Relaxed surfaces of Cu3Sr2Sn5 (Ibam)

Miller indices refer to the conventional cell with roughly a = 11.0 Å, b = 13.2 Å, c = 6.6 Å. A slab's termination, or an adsorbate's site, needn't be the most stable one. Unless it was free, the lattice is the bulk crystal's, which may come from another functional.

A (101) slab (12 Cu, 20 Sn and 8 Sr atoms), relaxed in r2SCAN with the first 20 atoms held:
40
Lattice="9.174 0 0 -0.0191 9.174 0 0 0 25.2429" pbc="T T F"
Cu 4.274 6.622 10.518
Sn 0.018 1.963 10.62
Sr 2.933 0.522 11.225
Sn 6.291 1.718 11.213
Sn 3.998 4.006 11.213
Sr 7.48 5.079 11.2
Sn 1.705 6.295 11.213
Cu 8.575 8.593 11.213
Sn 6.033 7.99 11.805
Cu 1.383 3.725 11.907
Cu 5.454 3.127 13.336
Sn 0.785 8.035 13.438
Sn 5.132 0.557 14.03
Sr 8.531 1.773 14.043
Sn 2.839 2.845 14.03
Sn 0.546 5.133 14.03
Sr 3.904 6.329 14.018
Cu 7.416 7.432 14.03
Sn 6.819 4.888 14.623
Cu 2.563 0.229 14.725
Sn 3.057 0.944 7.769
Cu 7.601 5.177 8.2
Sn 7.403 2.597 8.261
Sn 2.857 7.308 8.288
Sn 5.023 4.998 8.404
Sr 1.641 3.932 8.457
Sr 6.129 8.562 8.45
Cu 0.738 0.353 8.813
Sn 9.149 7.076 8.836
Cu 4.775 2.398 9.08
Cu 2.062 4.453 16.163
Cu 6.099 6.499 16.43
Sn 6.842 8.949 16.407
Sn 1.814 1.853 16.839
Sr 5.196 2.919 16.786
Sr 0.689 7.464 16.793
Cu 8.41 1.675 17.043
Sn 8.608 4.254 16.982
Sn 3.961 8.717 16.955
Sn 3.78 5.907 17.474

A (021) slab (30 Cu, 50 Sn and 20 Sr atoms), relaxed in r2SCAN:
100
Lattice="11.2003 0 0 0 18.4061 0 0 0 24.9565" pbc="T T F"
Sn 0.034 3.492 7.622
Sn 3.993 5.943 7.586
Sn 5.566 12.695 7.622
Sn 1.608 15.147 7.586
Sn 5.621 3.393 7.731
Sn 11.18 12.597 7.731
Sn 0.038 8.081 7.799
Sn 5.562 17.284 7.799
Sn 1.57 1.04 7.907
Sr 8.308 1.255 7.908
Sn 4.031 10.243 7.907
Sr 8.492 10.458 7.908
Cu 4.159 1.168 8.026
Sr 8.454 5.678 8.015
Cu 1.413 5.763 8.013
Cu 1.441 10.371 8.026
Sr 8.346 14.881 8.015
Cu 4.187 14.966 8.013
Cu 5.353 8.05 8.417
Cu 0.247 17.253 8.417
Sr 2.798 3.511 10.039
Sr 2.802 12.714 10.039
Cu 0.056 1.004 10.116
Cu 7.067 3.471 10.105
Sn 5.56 5.699 10.118
Sn 7.333 8.222 10.065
Cu 5.544 10.207 10.116
Cu 9.733 12.674 10.105
Sn 0.041 14.902 10.118
Sn 9.468 17.425 10.065
Sn 5.619 1.2 10.167
Sn 0.006 5.777 10.166
Sr 2.729 8.046 10.215
Cu 9.876 8.058 10.213
Sn 11.181 10.403 10.167
Sn 5.594 14.98 10.166
Sr 2.871 17.249 10.215
Cu 6.924 17.261 10.213
Sn 9.688 3.23 10.265
Sn 7.112 12.433 10.265
Sn 1.64 1.36 12.296
Sn 3.961 10.563 12.296
Sr 8.389 5.745 12.396
Sn 5.581 8.057 12.427
Sr 8.412 14.948 12.396
Sn 0.019 17.26 12.427
Cu 4.225 1.18 12.484
Cu 0.003 3.466 12.478
Sn 5.644 3.466 12.478
Cu 4.225 5.751 12.473
Sn 0.019 8.077 12.53
Cu 1.375 10.383 12.484
Cu 5.597 12.669 12.478
Sn 11.156 12.669 12.478
Cu 1.375 14.954 12.473
Sn 5.581 17.28 12.53
Sr 8.389 1.187 12.561
Sr 8.412 10.39 12.561
Sn 1.64 5.572 12.66
Sn 3.961 14.775 12.66
Sn 9.688 3.701 14.691
Sr 2.871 8.088 14.741
Cu 6.924 8.077 14.744
Sn 7.112 12.904 14.691
Sr 2.729 17.292 14.741
Cu 9.876 17.28 14.744
Sn 0.006 1.155 14.791
Sn 5.56 1.233 14.839
Sn 5.619 5.731 14.79
Cu 0.056 5.927 14.84
Sn 0.041 10.436 14.839
Sn 5.594 10.358 14.791
Sn 11.181 14.935 14.79
Cu 5.544 15.13 14.84
Sr 2.798 3.421 14.917
Cu 7.067 3.46 14.851
Sn 9.468 7.912 14.891
Sr 2.802 12.624 14.917
Cu 9.733 12.663 14.851
Sn 7.333 17.115 14.891
Cu 0.247 8.085 16.54
Cu 5.353 17.288 16.54
Cu 1.413 1.168 16.944
Sr 8.454 1.253 16.941
Cu 4.159 5.763 16.93
Cu 4.187 10.371 16.944
Sr 8.346 10.457 16.941
Cu 1.441 14.966 16.93
Sr 8.308 5.677 17.048
Sn 1.57 5.891 17.05
Sr 8.492 14.88 17.048
Sn 4.031 15.094 17.05
Sn 5.621 3.538 17.226
Sn 5.562 8.054 17.157
Sn 11.18 12.741 17.226
Sn 0.038 17.257 17.157
Sn 0.034 3.439 17.335
Sn 5.566 12.642 17.335
Sn 3.993 0.988 17.37
Sn 1.608 10.191 17.37

A (121) slab (18 Cu, 30 Sn and 12 Sr atoms), relaxed in r2SCAN:
60
Lattice="9.174 0 0 -4.5192 12.147 0 0 0 28.2599" pbc="T T F"
Sr 2.889 1.889 8.142
Sr 6.462 4.989 8.074
Sn 0.532 4.492 8.705
Sn -1.515 10.614 8.671
Sn 6.394 1.592 8.858
Sn 3.416 5.032 9.217
Cu -0.25 2.104 9.524
Cu 4.132 7.553 9.471
Sn -2.472 8.033 9.466
Cu 0.828 11.421 9.55
Sn 2.636 9.649 9.945
Sn -3.525 12.125 10.285
Cu -0.82 6.195 10.391
Cu 4.802 3.198 10.495
Sn 1.722 6.843 10.801
Sn 7.449 3.705 10.995
Cu 5.097 9.568 10.955
Sn 3.842 0.715 11.068
Sr 1.733 3.401 11.919
Sr -0.434 9.369 11.93
Sr 7.349 0.297 12.064
Sr 5.232 6.293 12.128
Sn 2.927 8.987 12.937
Cu -2.795 12.015 13.014
Sn 5.151 2.901 13.146
Sn -0.538 5.954 13.115
Cu 2.086 6.486 13.5
Sn -3.309 9.417 13.521
Cu 7.73 3.457 13.64
Sn 4.27 0.161 13.886
Sn 0.327 1.725 14.374
Cu 1.522 10.576 14.62
Sn 3.387 4.616 14.739
Cu -2.008 7.547 14.759
Sn 0.616 8.079 15.145
Sn 4.101 11.132 15.114
Cu 2.873 2.019 15.246
Sn 6.325 5.046 15.323
Sr 4.02 7.74 16.132
Sr 6.422 1.589 16.196
Sr 0.512 4.664 16.33
Sr -1.655 10.632 16.341
Sn 0.756 1.172 17.191
Cu 4.155 4.465 17.305
Sn 1.803 10.328 17.265
Sn -1.644 7.19 17.459
Cu 4.45 10.835 17.765
Cu 0.898 7.838 17.869
Sn 3.603 1.908 17.975
Sn 6.617 4.385 18.315
Cu -0.75 2.612 18.71
Cu 0.328 11.929 18.736
Sn 2.55 6 18.794
Cu 5.12 6.48 18.789
Sn -3.338 9.001 19.043
Sn 7.378 0.295 19.402
Sn 1.593 3.42 19.589
Sn -0.454 9.541 19.555
Sr -2.811 12.144 20.118
Sr 2.79 9.044 20.186

A (211) slab (18 Cu, 30 Sn and 12 Sr atoms), relaxed in r2SCAN:
60
Lattice="9.174 0 0 -2.2987 12.8036 0 0 0 27.5094" pbc="T T F"
Sn 6.278 7.278 7.517
Sr 0.432 6.232 8.409
Cu 3.883 7.786 8.449
Sn 3.866 5.215 8.56
Cu 6.449 4.9 8.651
Sn 4.752 12.648 8.807
Sn -1.192 9.069 9.238
Sr 1.739 10.637 9.383
Cu -2.054 11.59 9.367
Sn 5.148 9.742 9.526
Sn 1.739 3.193 9.596
Sn 8.02 3.406 9.997
Sr 4.955 2.152 10.22
Sn 2 0.404 10.357
Cu 8.571 0.833 10.816
Sn 2.807 7.497 10.78
Sr 6.309 6.62 11.17
Cu 0.198 8.036 11.214
Cu 3.011 4.883 11.283
Sn 4.062 11.951 11.65
Sn 0.425 5.347 11.75
Cu 4.317 9.307 12.128
Cu 1.418 12.468 12.201
Sr -1.724 10.815 12.394
Cu 7.511 3.468 12.711
Sn 1.704 9.784 12.738
Sn 4.904 4.218 12.936
Sr 1.784 2.438 13.24
Sn 8.041 0.912 13.434
Sn 5.121 1.362 13.743
Sn -0.582 7.771 13.766
Sn 5.671 8.22 14.076
Sr 2.754 6.694 14.269
Sn -0.365 4.914 14.574
Cu 6.201 5.664 14.799
Sn 0.536 12.152 14.771
Sr 3.963 11.121 15.115
Cu 0.822 9.468 15.308
Cu -2.077 12.629 15.382
Sn 4.113 3.785 15.759
Sn 7.351 9.985 15.86
Cu 1.528 4.249 16.227
Cu 4.341 1.096 16.296
Sr 7.403 2.512 16.339
Sn 1.731 1.635 16.73
Cu 5.141 8.299 16.693
Sn 2.539 8.728 17.152
Sr -0.416 6.981 17.29
Sn 5.693 5.727 17.513
Sn 2.799 5.939 17.913
Sn 6.266 12.194 17.984
Cu 4.294 10.346 18.142
Sr 0.501 11.299 18.127
Sn 5.731 0.064 18.271
Sn 6.662 9.288 18.702
Sn 0.672 3.917 18.949
Cu 7.264 4.233 18.858
Cu 0.655 1.346 19.06
Sr 4.106 2.9 19.101
Sn 7.434 1.854 19.992

A (130) slab (18 Cu, 30 Sn and 12 Sr atoms), relaxed in r2SCAN:
60
Lattice="6.5213 0 0 3.2606 18.0117 0 0 0 27.5141" pbc="T T F"
Sn 6.469 2.237 8.239
Cu 1.678 0.461 8.27
Cu 6.506 4.768 8.269
Sr 3.248 3.48 8.467
Sn 1.768 6.605 8.682
Sn 4.768 6.624 8.735
Sr 3.298 9.836 9.171
Cu 6.542 11.18 9.246
Sn 6.586 17.025 9.426
Sn 4.769 13.003 9.631
Sn 8.325 12.992 9.649
Sn 6.566 8.716 9.713
Sr 3.295 16.124 10.189
Sn 4.908 1.277 10.626
Cu 6.562 14.769 10.638
Sn 1.629 1.316 10.775
Sn 3.246 5.757 11.17
Sr 6.519 4.435 11.324
Cu 5.154 7.603 11.703
Cu 3.3 3.196 11.753
Cu 7.889 7.629 11.768
Cu 3.282 12.017 11.813
Sn 3.272 9.479 12.409
Sr 6.526 10.763 12.39
Sn 4.952 13.907 12.619
Cu 6.482 0.456 12.705
Sn 8.127 13.904 12.652
Sr 6.541 17.185 13.057
Sn 4.881 2.336 13.745
Sn 3.285 16.079 13.691
Sn 1.641 2.347 13.769
Sn 6.497 6.615 13.823
Sr 3.241 5.509 14.457
Cu 6.56 4.227 14.81
Sn 1.655 8.791 14.862
Sn 4.83 8.787 14.895
Sr 3.256 11.931 15.124
Sn 6.51 13.215 15.105
Cu 6.5 10.677 15.701
Cu 8.415 15.065 15.746
Cu 3.221 1.487 15.761
Cu 4.628 15.091 15.811
Sr 6.524 0.247 16.19
Sn 6.536 16.938 16.344
Sn 4.892 3.366 16.739
Sn 1.614 3.405 16.888
Cu 3.219 7.925 16.876
Sr 6.487 6.57 17.325
Sn 3.216 13.978 17.801
Sn 5.013 9.691 17.883
Sn 7.978 9.703 17.865
Sn 3.196 5.669 18.088
Cu 3.239 11.514 18.268
Sr 6.484 12.858 18.343
Sn 5.014 16.07 18.779
Sn 8.014 16.089 18.832
Sr 3.273 1.202 19.047
Cu 4.843 4.221 19.244
Cu 3.276 17.926 19.245
Sn 6.574 2.445 19.275

A (101) slab (12 Cu, 20 Sn and 8 Sr atoms), relaxed in RPBE with the first 20 atoms held:
40
Lattice="9.3901 0 0 -0.1062 9.3895 0 0 0 25.4529" pbc="T T F"
Cu 5.539 3.195 10.58
Sn 0.702 8.202 10.674
Sn 5.219 0.564 11.286
Sr 8.683 1.785 11.288
Sn 2.862 2.894 11.286
Sn 0.505 5.225 11.286
Sr 3.931 6.476 11.285
Cu 7.504 7.589 11.286
Sn 6.92 4.994 11.899
Cu 2.592 0.214 11.993
Cu 1.945 4.374 13.46
Sn 6.9 8.984 13.554
Sn 1.675 1.694 14.166
Sr 5.244 2.804 14.165
Sn 8.708 4.025 14.166
Cu 6.317 6.389 14.166
Sr 0.5 7.502 14.168
Sn 3.926 8.753 14.166
Sn 3.728 5.776 14.779
Cu 8.388 1.394 14.873
Sn 9.133 1.952 7.716
Cu 4.015 6.62 8.192
Sn 6.25 1.759 8.276
Sn 1.384 6.386 8.261
Sn 3.868 3.969 8.419
Sr 2.817 0.505 8.525
Sr 7.519 5.104 8.525
Cu 8.458 8.983 8.812
Sn 5.956 8.199 8.866
Cu 1.205 3.694 9.092
Cu 3.332 0.895 16.361
Cu 5.363 4.995 16.641
Sn 7.865 5.779 16.586
Sr 1.72 4.083 16.928
Sr 6.302 8.874 16.928
Sn 0.669 0.62 17.034
Sn 7.677 2.829 17.177
Sn 3.047 7.592 17.192
Cu 0.415 7.358 17.261
Sn 4.794 2.637 17.737

A (101) slab (12 Cu, 20 Sn and 8 Sr atoms), relaxed in RPBE with the first 20 atoms held:
40
Lattice="9.3901 0 0 -0.1062 9.3895 0 0 0 25.4529" pbc="T T F"
Sn 9.133 1.952 6.466
Cu 4.015 6.62 6.942
Sn 6.25 1.759 7.026
Sn 1.384 6.386 7.011
Sn 3.868 3.969 7.169
Sr 2.817 0.505 7.275
Sr 7.519 5.104 7.275
Sn 5.956 8.199 7.616
Cu 8.458 8.983 7.562
Cu 1.205 3.694 7.842
Cu 5.539 3.195 9.33
Sn 0.702 8.202 9.424
Sn 5.219 0.564 10.036
Sr 8.683 1.785 10.038
Sn 2.862 2.894 10.036
Sn 0.505 5.225 10.036
Sr 3.931 6.476 10.035
Cu 7.504 7.589 10.036
Sn 6.92 4.994 10.649
Cu 2.592 0.214 10.743
Cu 1.891 4.358 12.225
Sn 6.859 8.957 12.327
Sr 5.273 2.825 12.894
Sr 0.513 7.551 12.895
Sn 1.68 1.716 12.985
Sn 8.642 4.153 13.031
Sn 3.882 8.833 12.996
Cu 6.469 6.266 13.083
Sn 3.735 5.884 13.393
Cu 8.404 1.448 13.545
Cu 3.352 0.955 15.218
Cu 5.215 5.248 15.457
Sn 7.831 5.808 15.544
Sr 1.772 4.153 15.661
Sr 6.327 8.928 15.707
Sn 0.667 0.652 15.798
Sn 7.755 2.811 15.909
Cu 0.486 7.377 16.014
Sn 3.142 7.54 15.95
Sn 4.865 2.77 16.462

A (101) slab with CO2H added as an adsorbate (1 C, 12 Cu, 1 H, 2 O, 20 Sn and 8 Sr atoms), relaxed in RPBE with the first 20 atoms held:
44
Lattice="9.3901 0 0 -0.1062 9.3895 0 0 0 25.4529" pbc="T T F"
Sn 9.133 1.952 6.466
Cu 4.015 6.62 6.942
Sn 6.25 1.759 7.026
Sn 1.384 6.386 7.011
Sn 3.868 3.969 7.169
Sr 2.817 0.505 7.275
Sr 7.519 5.104 7.275
Sn 5.956 8.199 7.616
Cu 8.458 8.983 7.562
Cu 1.205 3.694 7.842
Cu 5.539 3.195 9.33
Sn 0.702 8.202 9.424
Sn 5.219 0.564 10.036
Sr 8.683 1.785 10.038
Sn 2.862 2.894 10.036
Sn 0.505 5.225 10.036
Sr 3.931 6.476 10.035
Cu 7.504 7.589 10.036
Sn 6.92 4.994 10.649
Cu 2.592 0.214 10.743
Cu 1.942 4.399 12.198
Sn 6.873 8.971 12.356
Sr 5.268 2.81 12.849
Sn 1.713 1.759 12.934
Sr 0.545 7.59 12.918
Sn 8.693 4.05 12.954
Cu 6.368 6.351 13.006
Sn 3.918 8.821 12.97
Sn 3.694 5.899 13.508
Cu 8.419 1.416 13.589
Cu 3.39 0.995 15.132
Cu 5.5 4.992 15.176
Sn 7.996 5.865 15.257
Sn 0.729 0.75 15.708
Sr 1.745 4.2 15.702
Sn 7.647 2.957 15.897
Sn 2.86 7.74 15.921
Sr 6.272 8.918 15.93
Cu 0.22 7.588 16.405
Sn 4.793 2.781 16.468
C 8.549 7.932 18.048
O 7.378 8.396 18.085
O 9.122 7.627 19.247
H 8.461 7.845 19.946

A (101) slab with CO2H added as an adsorbate (1 C, 12 Cu, 1 H, 2 O, 20 Sn and 8 Sr atoms), relaxed in RPBE with the first 20 atoms held:
44
Lattice="9.3901 0 0 -0.1062 9.3895 0 0 0 25.4529" pbc="T T F"
Sn 9.133 1.952 6.466
Cu 4.015 6.62 6.942
Sn 6.25 1.759 7.026
Sn 1.384 6.386 7.011
Sn 3.868 3.969 7.169
Sr 2.817 0.505 7.275
Sr 7.519 5.104 7.275
Sn 5.956 8.199 7.616
Cu 8.458 8.983 7.562
Cu 1.205 3.694 7.842
Cu 5.539 3.195 9.33
Sn 0.702 8.202 9.424
Sn 5.219 0.564 10.036
Sr 8.683 1.785 10.038
Sn 2.862 2.894 10.036
Sn 0.505 5.225 10.036
Sr 3.931 6.476 10.035
Cu 7.504 7.589 10.036
Sn 6.92 4.994 10.649
Cu 2.592 0.214 10.743
Cu 1.911 4.381 12.198
Sn 6.892 8.986 12.332
Sr 5.252 2.822 12.835
Sr 0.566 7.573 12.913
Sn 3.929 8.792 12.945
Sn 1.673 1.745 12.96
Sn 8.685 4.094 12.974
Cu 6.313 6.386 12.996
Sn 3.648 5.852 13.531
Cu 8.422 1.438 13.59
Cu 3.318 1.047 15.074
Cu 5.486 5.003 15.185
Sn 7.921 5.97 15.247
Sr 6.317 9.009 15.714
Sn 0.678 0.574 15.772
Sn 7.641 2.997 15.863
Sn 3.039 7.814 15.878
Sr 1.691 4.16 15.974
Sn 4.805 2.751 16.425
Cu 0.441 7.353 16.391
C 0.721 6.346 18.075
O 1.224 5.196 18.175
O 0.328 6.946 19.236
H 0.529 6.315 19.966

A (101) slab with CO2H added as an adsorbate (1 C, 12 Cu, 1 H, 2 O, 20 Sn and 8 Sr atoms), relaxed in RPBE with the first 20 atoms held:
44
Lattice="9.3901 0 0 -0.1062 9.3895 0 0 0 25.4529" pbc="T T F"
Sn 9.133 1.952 6.466
Cu 4.015 6.62 6.942
Sn 6.25 1.759 7.026
Sn 1.384 6.386 7.011
Sn 3.868 3.969 7.169
Sr 2.817 0.505 7.275
Sr 7.519 5.104 7.275
Sn 5.956 8.199 7.616
Cu 8.458 8.983 7.562
Cu 1.205 3.694 7.842
Cu 5.539 3.195 9.33
Sn 0.702 8.202 9.424
Sn 5.219 0.564 10.036
Sr 8.683 1.785 10.038
Sn 2.862 2.894 10.036
Sn 0.505 5.225 10.036
Sr 3.931 6.476 10.035
Cu 7.504 7.589 10.036
Sn 6.92 4.994 10.649
Cu 2.592 0.214 10.743
Cu 1.928 4.382 12.198
Sn 6.875 8.974 12.362
Sr 5.268 2.808 12.848
Sn 1.703 1.746 12.946
Sr 0.549 7.59 12.938
Sn 8.68 4.078 12.961
Cu 6.383 6.345 13.006
Sn 3.923 8.821 12.973
Sn 3.697 5.889 13.473
Cu 8.417 1.437 13.574
Cu 3.365 1.006 15.129
Cu 5.469 5.003 15.18
Sn 7.96 5.883 15.268
Sn 0.706 0.712 15.715
Sr 1.746 4.193 15.695
Sn 7.652 2.962 15.886
Sn 2.968 7.731 15.893
Sr 6.319 8.931 15.982
Cu 0.35 7.49 16.312
Sn 4.793 2.785 16.463
O 7.23 8.387 18.121
O 9.298 7.457 18.324
C 8.193 7.883 18.779
H 8.064 7.8 19.88

A (101) slab with CO2H added as an adsorbate (1 C, 12 Cu, 1 H, 2 O, 20 Sn and 8 Sr atoms), relaxed in RPBE with the first 20 atoms held:
44
Lattice="9.3901 0 0 -0.1062 9.3895 0 0 0 25.4529" pbc="T T F"
Sn 9.133 1.952 6.466
Cu 4.015 6.62 6.942
Sn 6.25 1.759 7.026
Sn 1.384 6.386 7.011
Sn 3.868 3.969 7.169
Sr 2.817 0.505 7.275
Sr 7.519 5.104 7.275
Sn 5.956 8.199 7.616
Cu 8.458 8.983 7.562
Cu 1.205 3.694 7.842
Cu 5.539 3.195 9.33
Sn 0.702 8.202 9.424
Sn 5.219 0.564 10.036
Sr 8.683 1.785 10.038
Sn 2.862 2.894 10.036
Sn 0.505 5.225 10.036
Sr 3.931 6.476 10.035
Cu 7.504 7.589 10.036
Sn 6.92 4.994 10.649
Cu 2.592 0.214 10.743
Cu 1.901 4.379 12.234
Sn 6.846 8.957 12.357
Sr 5.283 2.822 12.817
Sr 0.521 7.579 12.89
Sn 1.706 1.741 12.979
Sn 8.643 4.179 13.036
Sn 3.893 8.86 13.029
Cu 6.465 6.252 13.087
Sn 3.752 5.902 13.361
Cu 8.432 1.443 13.495
Cu 3.375 0.999 15.235
Sn 7.815 5.879 15.532
Sr 1.747 4.247 15.641
Cu 5.144 5.509 15.568
Sn 0.724 0.684 15.783
Sn 7.88 2.88 15.812
Sr 6.366 8.992 15.945
Cu 0.517 7.402 15.988
Sn 3.179 7.572 15.956
Sn 4.897 2.928 16.301
O 6.161 0.495 18.203
O 5.128 2.504 18.513
C 5.671 1.412 18.91
H 5.701 1.294 20.015

A (101) slab (12 Cu, 20 Sn and 8 Sr atoms), relaxed in RPBE with the first 20 atoms held:
40
Lattice="9.3901 0 0 -0.1062 9.3895 0 0 0 25.4529" pbc="T T F"
Sn 9.133 1.952 6.466
Cu 4.015 6.62 6.942
Sn 6.25 1.759 7.026
Sn 1.384 6.386 7.011
Sn 3.868 3.969 7.169
Sr 2.817 0.505 7.275
Sr 7.519 5.104 7.275
Sn 5.956 8.199 7.616
Cu 8.458 8.983 7.562
Cu 1.205 3.694 7.842
Cu 5.539 3.195 9.33
Sn 0.702 8.202 9.424
Sn 5.219 0.564 10.036
Sr 8.683 1.785 10.038
Sn 2.862 2.894 10.036
Sn 0.505 5.225 10.036
Sr 3.931 6.476 10.035
Cu 7.504 7.589 10.036
Sn 6.92 4.994 10.649
Cu 2.592 0.214 10.743
Cu 1.911 4.374 12.212
Sn 6.876 8.965 12.314
Sr 5.263 2.823 12.87
Sr 0.53 7.566 12.889
Sn 1.677 1.733 12.962
Sn 8.658 4.145 13.013
Sn 3.908 8.823 12.972
Cu 6.455 6.288 13.065
Sn 3.724 5.892 13.429
Cu 8.411 1.447 13.546
Cu 3.36 0.963 15.162
Cu 5.359 5.099 15.316
Sn 7.895 5.848 15.496
Sr 1.777 4.171 15.66
Sr 6.334 8.941 15.689
Sn 0.7 0.684 15.798
Sn 7.71 2.865 15.886
Cu 0.478 7.431 16.005
Sn 3.109 7.627 15.952
Sn 4.838 2.741 16.463
